Relaxed structures from a DFT study of the gas-phase reaction TiCl4 + cyclo[CH2SiH2CH2SiH2] → Ti(CH2SiH2CH2SiH2Cl)Cl3; second reactant: a molecular model of a carbosilane ring of two Si, surface modeled: a low-k organosilicate

They can include metastable forms and fragments. Learned potentials proposed many of the starting structures.

A free molecule (2 C, 4 Cl, 8 H, 2 Si and 1 Ti atoms, singlet), relaxed in ωB97X-D3(BJ):
17
pbc="F F F"
Ti 1.669 0.836 -1.523
C 0.675 -0.871 -1.291
H 1.329 -1.644 -1.732
H -0.23 -0.752 -1.912
Si 0.265 -1.31 0.484
H -0.784 -2.365 0.506
H 1.498 -1.863 1.101
C -0.335 0.158 1.478
H 0.344 1.011 1.334
H -0.277 -0.123 2.544
Si -2.09 0.67 1.154
H -3.009 -0.064 2.055
H -2.289 2.13 1.303
Cl -2.674 0.18 -0.768
Cl 2.513 0.78 -3.529
Cl 3.177 0.793 0.046
Cl 0.217 2.434 -1.25
